Relaxed surfaces of CaPd4Au8 (I4/mmm)

Miller indices refer to the conventional cell with roughly a = 9.3 Å, c = 5.6 Å. A slab's termination, or an adsorbate's site, needn't be the most stable one. Unless it was free, the lattice is the bulk crystal's, which may come from another functional.

A (101) slab with O added as an adsorbate (16 Au, 2 Ca, 1 O and 8 Pd atoms), relaxed in r2SCAN with the first 13 atoms held:
27
Lattice="7.085 0 0 1.0901 7.0007 0 0 0 23.2092" pbc="T T F"
Au 0.146 0.125 6.749
Au 6.904 2.741 7.168
Au 4.321 3.701 7.185
Au 3.771 6.4 7.168
Pd 4.776 1.045 7.319
Pd 1.767 4.559 7.319
Au 6.338 5.427 7.852
Au 2.412 2.066 8.359
Ca 0 0 9.69
Pd 3.543 0 9.69
Au 5.07 2.353 9.69
Pd 0.545 3.5 9.69
Au 3.105 4.648 9.69
Au 5.792 4.96 10.948
Au 1.937 1.659 11.226
Pd 6.552 2.485 12.025
Pd 3.463 6.091 12.025
Au 4.75 0.493 12.143
Au 1.218 4.618 12.143
Au 3.897 3.338 12.246
Au 0.14 0.12 13.502
Au 2.827 0.561 14.26
Au 0.989 2.707 14.26
Ca 6.008 5.145 14.297
Pd 5.14 2.1 14.39
Pd 2.866 4.756 14.39
O 4.519 3.87 15.194

A (101) slab with O added as an adsorbate (16 Au, 2 Ca, 1 O and 8 Pd atoms), relaxed in r2SCAN with the first 13 atoms held:
27
Lattice="7.085 0 0 1.0901 7.0007 0 0 0 23.2092" pbc="T T F"
Au 0.146 0.125 6.749
Au 6.904 2.741 7.168
Au 4.321 3.701 7.185
Au 3.771 6.4 7.168
Pd 4.776 1.045 7.319
Pd 1.767 4.559 7.319
Au 6.338 5.427 7.852
Au 2.412 2.066 8.359
Ca 0 0 9.69
Pd 3.543 0 9.69
Au 5.07 2.353 9.69
Pd 0.545 3.5 9.69
Au 3.105 4.648 9.69
Au 5.696 4.886 10.988
Au 1.994 1.706 11.26
Pd 6.53 2.536 12.034
Pd 3.494 6.067 12.033
Au 4.776 0.505 12.052
Au 1.237 4.612 12.067
Au 3.833 3.262 12.801
Au 0.221 0.188 13.309
Au 2.934 0.909 14.208
Ca 5.927 5.211 14.225
Au 0.987 2.878 14.279
Pd 5.513 1.876 14.457
Pd 2.614 5.045 14.465
O 4.191 6.036 15.208

A (101) slab with OH added as an adsorbate (16 Au, 2 Ca, 1 H, 1 O and 8 Pd atoms), relaxed in r2SCAN with the first 13 atoms held:
28
Lattice="7.085 0 0 1.0901 7.0007 0 0 0 23.2092" pbc="T T F"
Au 0.146 0.125 6.749
Au 6.904 2.741 7.168
Au 4.321 3.701 7.185
Au 3.771 6.4 7.168
Pd 4.776 1.045 7.319
Pd 1.767 4.559 7.319
Au 6.338 5.427 7.852
Au 2.412 2.066 8.359
Ca 0 0 9.69
Pd 3.543 0 9.69
Au 5.07 2.353 9.69
Pd 0.545 3.5 9.69
Au 3.105 4.648 9.69
Au 5.75 4.924 10.961
Au 1.959 1.678 11.23
Pd 6.54 2.448 12.004
Pd 3.425 6.086 12.004
Au 4.707 0.479 12.134
Au 1.197 4.578 12.134
Au 3.891 3.332 12.403
Au 0.092 0.079 13.504
Ca 5.869 5.027 14.23
Au 2.82 0.548 14.26
Au 0.975 2.704 14.26
Pd 5.248 1.942 14.409
Pd 2.725 4.889 14.409
O 4.519 3.872 15.528
H 4.24 3.632 16.414

A (101) slab (16 Au, 2 Ca and 8 Pd atoms), relaxed in r2SCAN with the first 13 atoms held:
26
Lattice="7.085 0 0 1.0901 7.0007 0 0 0 23.2092" pbc="T T F"
Au 0.146 0.125 6.749
Au 6.904 2.741 7.168
Au 4.321 3.701 7.185
Au 3.771 6.4 7.168
Pd 4.776 1.045 7.319
Pd 1.767 4.559 7.319
Au 6.338 5.427 7.852
Au 2.412 2.066 8.359
Ca 0 0 9.69
Pd 3.543 0 9.69
Au 5.07 2.353 9.69
Pd 0.545 3.5 9.69
Au 3.105 4.648 9.69
Au 5.732 4.909 10.956
Au 1.964 1.682 11.276
Au 4.693 0.56 12.073
Pd 6.488 2.549 12.065
Au 1.275 4.551 12.073
Pd 3.517 6.019 12.065
Au 3.823 3.274 12.919
Au 0.201 0.172 13.289
Ca 5.988 5.127 14.021
Au 2.887 0.556 14.307
Au 0.994 2.767 14.307
Pd 5.412 1.73 14.483
Pd 2.542 5.081 14.483

A (100) slab (16 Au, 2 Ca and 8 Pd atoms), relaxed in r2SCAN with the first 12 atoms held:
26
Lattice="5.5582 0 0 0 9.2168 0 0 0 22.7256" pbc="T T F"
Au 2.779 0 9.543
Pd 1.39 2.304 9.814
Pd 4.169 2.304 9.814
Pd 1.39 6.913 9.814
Pd 4.169 6.913 9.814
Au 0 4.608 10.086
Au 0 0 10.607
Au 2.779 1.511 12.118
Au 0 2.576 12.118
Ca 2.779 4.608 12.118
Au 0 6.641 12.118
Au 2.779 7.706 12.118
Au 2.779 2.28 7.449
Au 2.779 6.937 7.449
Au 0 2.928 7.502
Au 0 6.288 7.502
Ca 0 0 7.759
Au 2.779 4.608 9.061
Au 0 0 14.135
Au 0 4.608 14.328
Pd 1.407 2.318 14.437
Pd 4.151 2.318 14.437
Pd 1.407 6.899 14.437
Pd 4.151 6.899 14.437
Au 2.779 0 14.472
Au 2.779 4.608 14.93

A (100) slab (16 Au, 2 Ca and 8 Pd atoms), relaxed in r2SCAN with the first 13 atoms held:
26
Lattice="5.5582 0 0 0 9.2168 0 0 0 22.7256" pbc="T T F"
Au 2.779 2.28 6.199
Au 2.779 6.937 6.199
Au 0 2.928 6.252
Au 0 6.288 6.252
Ca 0 0 6.509
Au 2.779 4.608 7.811
Au 2.779 0 8.293
Pd 1.39 2.304 8.564
Pd 4.169 2.304 8.564
Pd 1.39 6.913 8.564
Pd 4.169 6.913 8.564
Au 0 4.608 8.836
Au 0 0 9.357
Ca 2.779 4.608 10.76
Au 2.779 1.626 10.856
Au 0 2.457 10.918
Au 0 6.76 10.918
Au 2.779 7.591 10.856
Au 0 0 12.884
Au 0 4.608 13.055
Au 2.779 0 13.153
Pd 1.408 2.312 13.227
Pd 4.151 2.312 13.227
Pd 1.408 6.904 13.227
Pd 4.151 6.904 13.227
Au 2.779 4.608 13.602

A (100) slab (16 Au, 2 Ca and 8 Pd atoms), relaxed in r2SCAN with the first 13 atoms held:
26
Lattice="5.5582 0 0 0 9.2168 0 0 0 22.7256" pbc="T T F"
Au 2.779 4.608 6.546
Au 2.779 0 7.003
Pd 1.407 2.318 7.039
Pd 4.151 2.318 7.039
Pd 1.407 6.899 7.039
Pd 4.151 6.899 7.039
Au 0 4.608 7.147
Au 0 0 7.341
Au 2.779 1.511 9.357
Au 0 2.576 9.357
Ca 2.779 4.608 9.357
Au 0 6.641 9.357
Au 2.779 7.706 9.357
Au 0 0 10.614
Au 0 4.608 11.347
Pd 1.396 2.244 11.663
Pd 4.162 2.244 11.663
Pd 1.396 6.972 11.663
Pd 4.162 6.972 11.663
Au 2.779 0 12.259
Au 2.779 4.608 12.379
Ca 0 0 13.59
Au 0 3.004 13.93
Au 0 6.212 13.93
Au 2.779 2.34 14.039
Au 2.779 6.876 14.039

A (100) slab with O added as an adsorbate (32 Au, 4 Ca, 1 O and 16 Pd atoms), relaxed in r2SCAN with the first 26 atoms held:
53
Lattice="5.5582 9.2168 0 -5.5582 9.2168 0 0 0 22.7256" pbc="T T F"
Au -2.779 4.608 6.546
Au 2.779 4.608 6.546
Pd -4.151 6.899 7.039
Pd -1.407 6.899 7.039
Pd 1.407 6.899 7.039
Pd 4.151 6.899 7.039
Au -2.779 9.217 7.003
Au 2.779 9.217 7.003
Pd -4.151 11.535 7.039
Pd -1.407 11.535 7.039
Pd 1.407 11.535 7.039
Pd 4.151 11.535 7.039
Au 0 4.608 7.147
Au 0 13.825 7.147
Au 0 0 7.341
Au 0 9.217 7.341
Au 0 2.576 9.357
Ca -2.779 4.608 9.357
Ca 2.779 4.608 9.357
Au 0 6.641 9.357
Au -2.779 7.706 9.357
Au 2.779 7.706 9.357
Au -2.779 10.728 9.357
Au 2.779 10.728 9.357
Au 0 11.792 9.357
Au 0 15.858 9.357
Au 0.049 9.214 10.853
Au 5.509 9.214 10.853
Au 0.001 4.623 11.295
Au -0.001 13.839 11.295
Au -2.779 9.229 11.648
Pd 1.401 2.327 11.671
Pd -4.16 6.928 11.704
Pd -1.398 6.928 11.704
Pd 1.421 6.984 11.687
Pd 4.137 6.984 11.687
Pd 1.41 11.431 11.668
Pd 4.148 11.431 11.668
Pd -1.401 11.544 11.671
Au 2.779 13.769 12.365
Au 2.779 4.645 12.593
Au 2.779 9.222 12.562
Au -0.063 3.187 13.858
Au 0.034 6.132 13.919
Au 0.063 12.404 13.858
Au -0.034 15.349 13.919
Ca -4.781 9.224 13.985
Ca -0.778 9.224 13.985
Au -2.779 6.645 14.108
Au 2.779 6.915 14.119
Au -2.779 11.635 14.072
Au 2.779 11.596 14.085
O -2.779 9.545 14.698

A (100) slab with OH added as an adsorbate (32 Au, 4 Ca, 1 H, 1 O and 16 Pd atoms), relaxed in r2SCAN with the first 26 atoms held:
54
Lattice="5.5582 9.2168 0 -5.5582 9.2168 0 0 0 22.7256" pbc="T T F"
Au -2.779 4.608 6.546
Au 2.779 4.608 6.546
Pd -4.151 6.899 7.039
Pd -1.407 6.899 7.039
Pd 1.407 6.899 7.039
Pd 4.151 6.899 7.039
Au -2.779 9.217 7.003
Au 2.779 9.217 7.003
Pd -4.151 11.535 7.039
Pd -1.407 11.535 7.039
Pd 1.407 11.535 7.039
Pd 4.151 11.535 7.039
Au 0 4.608 7.147
Au 0 13.825 7.147
Au 0 0 7.341
Au 0 9.217 7.341
Au 0 2.576 9.357
Ca -2.779 4.608 9.357
Ca 2.779 4.608 9.357
Au 0 6.641 9.357
Au -2.779 7.706 9.357
Au 2.779 7.706 9.357
Au -2.779 10.728 9.357
Au 2.779 10.728 9.357
Au 0 11.792 9.357
Au 0 15.858 9.357
Au 0.066 9.218 10.777
Au 5.492 9.218 10.777
Au 0.001 4.61 11.328
Au -0.001 13.827 11.328
Pd -4.163 6.926 11.695
Pd -1.395 6.926 11.695
Pd 1.409 7.011 11.683
Pd 4.149 7.011 11.683
Au -2.779 9.219 11.656
Pd 1.408 11.424 11.681
Pd 4.15 11.424 11.681
Pd -4.162 11.513 11.694
Pd -1.396 11.513 11.694
Au 2.779 4.684 12.385
Au 2.779 13.754 12.361
Au 2.779 9.219 12.593
Ca -4.803 9.221 13.847
Ca -0.755 9.221 13.847
Au -0.034 3.065 13.92
Au 0.029 6.164 13.925
Au 0.034 12.282 13.92
Au -0.029 15.38 13.925
Au -2.779 6.612 14.091
Au 2.779 6.855 14.102
Au 2.779 11.591 14.099
Au -2.779 11.814 14.093
O -2.779 9.228 14.994
H -2.779 9.193 15.957

A (100) slab with OH added as an adsorbate (32 Au, 4 Ca, 1 H, 1 O and 16 Pd atoms), relaxed in r2SCAN with the first 26 atoms held:
54
Lattice="5.5582 9.2168 0 -5.5582 9.2168 0 0 0 22.7256" pbc="T T F"
Au -2.779 4.608 6.546
Au 2.779 4.608 6.546
Pd -4.151 6.899 7.039
Pd -1.407 6.899 7.039
Pd 1.407 6.899 7.039
Pd 4.151 6.899 7.039
Au -2.779 9.217 7.003
Au 2.779 9.217 7.003
Pd -4.151 11.535 7.039
Pd -1.407 11.535 7.039
Pd 1.407 11.535 7.039
Pd 4.151 11.535 7.039
Au 0 4.608 7.147
Au 0 13.825 7.147
Au 0 0 7.341
Au 0 9.217 7.341
Au 0 2.576 9.357
Ca -2.779 4.608 9.357
Ca 2.779 4.608 9.357
Au 0 6.641 9.357
Au -2.779 7.706 9.357
Au 2.779 7.706 9.357
Au -2.779 10.728 9.357
Au 2.779 10.728 9.357
Au 0 11.792 9.357
Au 0 15.858 9.357
Au 5.493 9.207 10.57
Au 0.092 9.216 10.739
Au -0.049 4.611 11.295
Au -0.043 13.858 11.26
Pd 1.403 2.325 11.643
Pd 1.437 11.457 11.647
Pd 1.415 6.943 11.677
Pd -4.176 6.95 11.67
Pd -1.388 6.963 11.67
Pd 4.142 7.021 11.699
Pd 4.172 11.379 11.674
Pd -1.357 11.51 11.71
Au -2.783 9.233 11.858
Au -2.764 4.597 12.399
Au 2.7 9.206 12.537
Au -2.768 13.769 12.555
Ca -5.446 9.287 13.534
Ca -0.276 9.322 13.821
Au 0.253 12.612 13.78
Au 0.001 3.179 13.868
Au -0.009 6.158 13.906
Au -0.024 15.454 13.944
Au -2.797 6.86 14.029
Au -2.935 11.291 14.023
Au 2.756 6.843 14.09
Au 2.864 11.581 14.074
O -1.592 10.105 15.348
H -1.724 10.334 16.269

A (100) slab with OH added as an adsorbate (32 Au, 4 Ca, 1 H, 1 O and 16 Pd atoms), relaxed in r2SCAN with the first 26 atoms held:
54
Lattice="5.5582 9.2168 0 -5.5582 9.2168 0 0 0 22.7256" pbc="T T F"
Au -2.779 4.608 6.546
Au 2.779 4.608 6.546
Pd -4.151 6.899 7.039
Pd -1.407 6.899 7.039
Pd 1.407 6.899 7.039
Pd 4.151 6.899 7.039
Au -2.779 9.217 7.003
Au 2.779 9.217 7.003
Pd -4.151 11.535 7.039
Pd -1.407 11.535 7.039
Pd 1.407 11.535 7.039
Pd 4.151 11.535 7.039
Au 0 4.608 7.147
Au 0 13.825 7.147
Au 0 0 7.341
Au 0 9.217 7.341
Au 0 2.576 9.357
Ca -2.779 4.608 9.357
Ca 2.779 4.608 9.357
Au 0 6.641 9.357
Au -2.779 7.706 9.357
Au 2.779 7.706 9.357
Au -2.779 10.728 9.357
Au 2.779 10.728 9.357
Au 0 11.792 9.357
Au 0 15.858 9.357
Au 0 9.217 10.589
Au 0 0 10.739
Au 0 4.632 11.287
Au 0 13.801 11.287
Pd -4.158 6.957 11.659
Pd -1.402 7.007 11.666
Pd 1.402 7.007 11.666
Pd 4.158 6.957 11.659
Pd -1.402 11.426 11.666
Pd 1.402 11.426 11.666
Pd -4.158 11.476 11.659
Pd 4.158 11.476 11.659
Au -2.779 4.608 12.422
Au 2.779 4.608 12.422
Au -2.829 9.217 12.358
Au 2.829 9.217 12.358
Ca 0 9.217 13.575
Au 0 3.217 13.836
Au 0 15.216 13.836
Ca 0 0 13.939
Au 0 6.145 13.891
Au 0 12.288 13.891
Au -2.775 6.865 14.042
Au 2.775 6.865 14.042
Au -2.775 11.569 14.042
Au 2.775 11.569 14.042
O 0 0 15.94
H 0 0 16.894

A (100) slab (32 Au, 4 Ca and 16 Pd atoms), relaxed in r2SCAN with the first 26 atoms held:
52
Lattice="5.5582 9.2168 0 -5.5582 9.2168 0 0 0 22.7256" pbc="T T F"
Au -2.779 4.608 6.546
Au 2.779 4.608 6.546
Pd -4.151 6.899 7.039
Pd -1.407 6.899 7.039
Pd 1.407 6.899 7.039
Pd 4.151 6.899 7.039
Au -2.779 9.217 7.003
Au 2.779 9.217 7.003
Pd -4.151 11.535 7.039
Pd -1.407 11.535 7.039
Pd 1.407 11.535 7.039
Pd 4.151 11.535 7.039
Au 0 4.608 7.147
Au 0 13.825 7.147
Au 0 0 7.341
Au 0 9.217 7.341
Au 0 2.576 9.357
Ca -2.779 4.608 9.357
Ca 2.779 4.608 9.357
Au 0 6.641 9.357
Au -2.779 7.706 9.357
Au 2.779 7.706 9.357
Au -2.779 10.728 9.357
Au 2.779 10.728 9.357
Au 0 11.792 9.357
Au 0 15.858 9.357
Au 0.01 9.217 10.613
Au 5.548 9.217 10.613
Au 0 4.609 11.323
Au 0 13.825 11.323
Pd -4.161 6.984 11.661
Pd -1.397 6.984 11.661
Pd 1.399 6.987 11.664
Pd 4.159 6.987 11.664
Pd -4.161 11.45 11.661
Pd -1.397 11.45 11.661
Pd 1.399 11.447 11.664
Pd 4.159 11.447 11.664
Au -2.779 9.217 12.328
Au -2.779 4.609 12.396
Au 2.779 4.608 12.396
Au 2.779 9.217 12.369
Ca -5.549 9.217 13.593
Ca -0.01 9.217 13.593
Au 0.001 3.075 13.892
Au -0.001 6.141 13.892
Au -0.001 12.292 13.892
Au 0.001 15.358 13.892
Au -2.779 6.875 14.04
Au 2.779 6.865 14.046
Au -2.779 11.559 14.04
Au 2.779 11.569 14.046

A (101) slab (24 Au, 3 Ca and 12 Pd atoms), relaxed in r2SCAN with the first 13 atoms held:
39
Lattice="7.085 0 0 1.0901 7.0007 0 0 0 27.9689" pbc="T T F"
Au 5.763 4.935 12.27
Au 2.015 1.725 12.539
Au 4.673 0.61 13.319
Pd 6.54 2.567 13.319
Au 1.322 4.523 13.319
Pd 3.543 6.067 13.319
Au 3.98 3.409 14.1
Au 0.232 0.199 14.369
Au 2.89 0.486 15.699
Pd 5.45 1.633 15.699
Au 0.924 2.781 15.699
Pd 2.452 5.134 15.699
Ca 5.995 5.134 15.699
Au 0.155 0.133 8.281
Au 6.803 2.792 8.343
Au 3.806 6.293 8.343
Pd 4.754 1.017 8.64
Au 4.242 3.632 8.588
Pd 1.736 4.541 8.64
Au 6.306 5.4 9.236
Au 2.189 1.875 9.265
Pd 3.486 0.014 10.895
Pd 0.55 3.442 10.895
Au 5.03 2.344 11.044
Au 3.09 4.61 11.044
Ca 8.127 6.96 11.224
Au 3.545 3.035 17
Au 7.962 6.818 17.294
Pd 4.31 0.679 18.095
Au 6.183 2.686 18.093
Pd 1.334 4.154 18.095
Au 3.605 5.696 18.093
Au 1.649 1.412 18.978
Au 6.2 5.31 19.308
Ca 3.82 3.271 20.054
Au 5.909 0.897 20.336
Au 1.795 5.7 20.336
Pd 7.434 3.221 20.517
Pd 4.327 6.85 20.517

A (100) slab (24 Au, 3 Ca and 12 Pd atoms), relaxed in r2SCAN with the first 13 atoms held:
39
Lattice="5.5582 0 0 0 9.2168 0 0 0 27.334" pbc="T T F"
Au 2.779 1.511 12.118
Au 0 2.576 12.118
Ca 2.779 4.608 12.118
Au 0 6.641 12.118
Au 2.779 7.706 12.118
Au 0 0 13.63
Au 0 4.608 14.151
Pd 1.39 2.304 14.423
Pd 4.169 2.304 14.423
Pd 1.39 6.913 14.423
Pd 4.169 6.913 14.423
Au 2.779 0 14.694
Au 2.779 4.608 15.216
Au 2.779 2.367 7.406
Au 2.779 6.85 7.406
Au 0 3.066 7.559
Au 0 6.151 7.559
Ca 0 0 7.783
Au 2.779 0 9.058
Au 2.779 4.608 9.097
Pd 1.405 2.235 9.798
Pd 4.154 2.235 9.798
Pd 1.405 6.982 9.798
Pd 4.154 6.982 9.798
Au 0 4.608 10.145
Au 0 0 10.731
Ca 0 0 16.588
Au 0 3.002 16.702
Au 0 6.215 16.702
Au 2.779 2.123 16.768
Au 2.779 7.094 16.768
Au 2.779 4.608 18.744
Au 2.779 0 18.921
Au 0 4.608 19.009
Pd 1.372 2.297 19.077
Pd 4.186 2.297 19.077
Pd 1.372 6.919 19.077
Pd 4.186 6.919 19.077
Au 0 0 19.434

A (111) slab (40 Au, 5 Ca and 20 Pd atoms), relaxed in r2SCAN with the first 24 atoms held:
65
Lattice="10.763 0 0 -2.8703 10.3732 0 0 0 24.8993" pbc="T T F"
Ca 2.511 6.279 11.046
Au 5.24 1.45 11.739
Au 7.893 4.936 11.739
Au 0.306 1.574 11.978
Au 6.457 9.659 11.978
Pd -0.18 4.231 12.103
Pd 5.202 4.231 12.103
Pd -1.615 9.418 12.103
Pd 3.767 9.418 12.103
Au -0.665 6.889 12.228
Au 1.076 9.177 12.228
Au 2.511 3.527 12.467
Au 5.163 7.012 12.467
Ca 7.893 2.184 13.16
Au 2.511 0.841 13.854
Au 7.752 7.729 13.854
Au 1.076 5.564 14.093
Au 2.817 7.852 14.093
Pd 5.202 0.137 14.217
Pd 10.583 0.137 14.217
Pd 3.767 5.323 14.217
Pd 9.148 5.323 14.217
Au 4.717 2.794 14.342
Au 6.457 5.082 14.342
Au -0.021 2.919 7.689
Au 5.074 9.616 7.689
Pd 8.135 2 7.825
Au -1.399 7.406 7.77
Au 0.381 9.746 7.77
Pd 2.577 1.964 7.868
Pd 1.3 7.2 7.91
Pd 6.687 7.366 7.868
Au 2.301 4.706 8.023
Au 3.971 6.9 8.023
Au 5.329 1.223 8.394
Au 8.135 4.911 8.394
Ca 10.713 0.038 8.946
Au -0.088 5.494 9.579
Au 2.574 8.992 9.579
Au 3.994 3.32 9.815
Au 5.758 5.638 9.815
Pd 6.671 3.113 9.944
Pd 1.316 3.133 10.037
Pd -0.14 8.296 9.992
Pd 5.224 8.269 10.037
Au 7.626 0.613 10.141
Au 9.336 2.86 10.141
Au 2.667 0.7 10.336
Au 7.929 7.616 10.336
Au -0.254 2.941 14.613
Au 4.99 9.834 14.613
Ca -0.32 8.433 15.221
Au 2.296 3.596 15.951
Au 5.039 7.202 15.951
Pd 9.128 1.244 16.289
Au 6.457 1.532 16.264
Au 8.139 3.742 16.264
Au 1.071 1.062 16.422
Pd 3.746 1.19 16.356
Pd 2.326 6.419 16.401
Pd 7.744 6.445 16.356
Au 7.154 9.058 16.422
Au -0.337 5.643 16.571
Au 2.364 9.193 16.571
Ca 5.094 4.313 16.88

A (321) slab (40 Au, 5 Ca and 20 Pd atoms), relaxed in r2SCAN with the first 23 atoms held:
65
Lattice="7.085 0 0 1.6345 14.3475 0 0 0 26.2325" pbc="T T F"
Ca 0 0 10.994
Pd 3.543 0 10.994
Pd 4.36 7.174 10.994
Au 5.829 9.563 11.013
Au 7.317 3.433 11.13
Au 4.047 11.919 11.369
Au 6.919 6.315 11.755
Pd 2.452 2.277 12.155
Pd 3.27 9.451 12.155
Au 6.705 12.587 12.555
Au 2.493 6.983 12.941
Au 4.673 1.122 13.179
Pd 1.362 4.555 13.316
Ca 4.905 4.555 13.316
Au 7.795 9.339 13.297
Pd 2.18 11.729 13.316
Au 3.649 14.118 13.335
Au 5.137 7.987 13.453
Au 7.317 2.127 13.691
Au 4.739 10.87 14.078
Pd 7.357 6.832 14.477
Pd 8.175 14.006 14.477
Au 2.89 2.795 14.877
Pd 0.334 0.309 7.735
Au 3.94 3.528 8.295
Pd 7.75 6.848 8.388
Au 1.423 12.157 8.403
Au 1.296 4.291 8.583
Au 3.268 6.213 8.59
Au 5.373 7.854 8.582
Au 4.902 0.236 8.674
Pd 6.424 2.538 8.661
Pd 7.351 9.668 8.69
Au 3.955 13.237 8.777
Ca 3.592 10.127 8.916
Au 2.06 1.693 9.335
Pd 5.782 5.176 9.526
Pd 6.172 12.014 9.709
Au 1.799 8.088 10.37
Au 4.738 2.515 10.752
Au 1.28 10.896 10.917
Au 2.943 4.776 11.038
Au 7.377 11.529 15.202
Au 2.519 5.685 15.504
Au 6.865 4.331 15.566
Ca 2.785 9.073 15.606
Pd 6.309 9.111 15.642
Pd 5.397 1.926 15.726
Au 3.091 12.541 15.707
Au 5.605 13.953 15.711
Au 5.09 6.693 15.945
Au 0.821 1.004 16.461
Pd 4.32 4.176 16.899
Pd 5.333 11.442 16.947
Au 0.85 7.36 17.237
Au 3.216 1.815 17.533
Ca 7.779 13.276 17.652
Au 1.711 4.43 17.913
Au 4.836 8.89 17.921
Au 7.543 10.073 17.855
Au 6.563 2.852 18.002
Pd 3.375 6.618 18.019
Pd 3.978 13.623 17.985
Au 2.953 11.024 18.148
Au 6.128 5.579 18.321

A (211) slab (32 Au, 4 Ca and 16 Pd atoms), relaxed in r2SCAN with the first 18 atoms held:
52
Lattice="7.085 0 0 -3.2703 10.0643 0 0 0 27.5331" pbc="T T F"
Au 0.232 3.308 11.941
Au 2.89 4.66 12.102
Au 1.8 7.991 12.128
Pd 2.452 1.948 12.671
Pd 4.36 6.98 12.671
Au -0.166 5.969 13.214
Au -1.256 9.301 13.241
Au 4.673 0.588 13.401
Au 0.232 1.447 14.132
Pd 1.362 3.896 14.327
Ca 4.905 3.896 14.327
Pd 3.27 8.928 14.327
Au 2.493 6.345 14.522
Au -1.948 7.204 15.252
Au 2.89 1.823 15.439
Au 0.71 8.556 15.412
Pd 5.45 0.812 15.982
Pd 0.272 5.844 15.982
Au 1.554 3.63 7.68
Pd 2.566 6.115 7.717
Pd 0.482 1.156 7.796
Au 3.664 8.607 8.023
Ca -1.244 6.365 8.125
Au -0.887 9.519 8.585
Au 5.091 0.709 8.834
Au 3.994 4.064 8.865
Pd 1.284 8.068 9.216
Pd -0.59 3.106 9.272
Au 1.999 2.025 9.939
Au 0.926 5.373 9.895
Au 3.484 6.739 10.156
Au -0.815 7.613 10.88
Pd -1.625 5.044 11.012
Pd 0.29 10.044 11.001
Ca 3.813 10.051 11.007
Au 4.685 2.441 11.194
Au -0.194 3.132 16.519
Au -2.289 9.903 16.525
Au 2.396 4.41 16.786
Au 4.996 5.339 17.243
Pd -0.746 7.78 17.581
Ca 2.882 7.799 17.637
Pd 4.319 2.717 17.664
Au 3.638 0.171 18.001
Au 6.335 1.047 18.585
Au 1.718 2.352 18.7
Au 0.918 5.792 18.803
Au -0.922 3.78 19.348
Pd -1.98 9.504 19.282
Pd 3.349 4.7 19.354
Au -1.866 6.625 19.768
Au 0.429 8.256 19.962

A (510) slab (48 Au, 6 Ca and 24 Pd atoms), relaxed in r2SCAN with the first 29 atoms held:
78
Lattice="5.5582 0 0 2.7791 23.4982 0 0 0 25.8947" pbc="T T F"
Au 5.558 15.038 11.125
Au 2.779 22.891 11.154
Au 2.779 16.082 11.334
Au 5.558 4.014 11.547
Pd 1.39 6.326 11.733
Pd 4.169 6.326 11.733
Ca 5.558 18.076 11.733
Au 2.779 8.639 11.918
Au 2.779 20.069 12.131
Au 2.779 13.26 12.311
Au 5.558 21.113 12.34
Pd 1.39 10.845 12.636
Pd 4.169 10.845 12.636
Au 2.779 0.578 12.933
Au 5.558 8.43 12.962
Au 5.558 1.622 13.141
Au 5.558 13.052 13.354
Ca 2.779 3.615 13.54
Pd 4.169 15.364 13.54
Pd 6.948 15.364 13.54
Au 2.779 17.677 13.726
Au 5.558 5.608 13.939
Au 2.779 6.652 14.147
Au 2.779 22.298 14.118
Pd 4.169 19.883 14.444
Pd 6.948 19.883 14.444
Au 2.779 9.616 14.74
Au 5.558 17.468 14.77
Au 5.558 10.66 14.949
Au 2.781 20.867 7.564
Au 5.559 21.21 7.575
Pd 4.198 11.575 8.101
Pd 6.92 11.574 8.099
Ca 5.559 0.159 8.348
Au 2.782 9.264 8.395
Au 2.779 2.285 8.471
Au 5.56 13.918 8.521
Au 5.558 3.106 8.777
Au 2.78 13.882 8.76
Au 5.559 18.591 8.89
Pd 4.183 16.227 8.994
Pd 6.935 16.228 8.993
Au 5.558 6.018 9.358
Au 2.779 6.789 9.368
Au 2.78 18.477 9.628
Au 5.558 23.17 9.769
Pd 4.183 20.828 9.924
Pd 6.935 20.827 9.924
Ca 5.56 9.032 9.957
Au 2.779 11.271 10.361
Au 2.779 4.231 10.489
Au 5.559 11.968 10.535
Pd 1.402 1.772 10.799
Pd 4.155 1.772 10.8
Ca 2.778 12.704 15.216
Pd 1.401 0.833 15.343
Pd 4.148 0.837 15.344
Au 5.564 21.978 15.518
Au 5.541 3.181 15.62
Au 5.516 14.593 15.734
Au 2.68 15.768 15.954
Pd 1.379 5.412 16.267
Pd 4.123 5.41 16.258
Au 2.759 3.053 16.392
Au 5.503 7.761 16.472
Au 2.879 18.566 16.58
Au 2.729 7.706 16.758
Au 5.669 19.458 16.827
Ca 2.797 21.52 16.929
Pd 1.332 10.006 17.187
Pd 4.083 10.037 17.173
Au 5.063 16.9 17.506
Au 5.461 12.316 17.592
Au 2.775 0.456 17.696
Au 5.554 0.811 17.706
Au 2.64 12.224 18.023
Pd 3.967 14.541 18.009
Pd 6.794 14.687 18.059
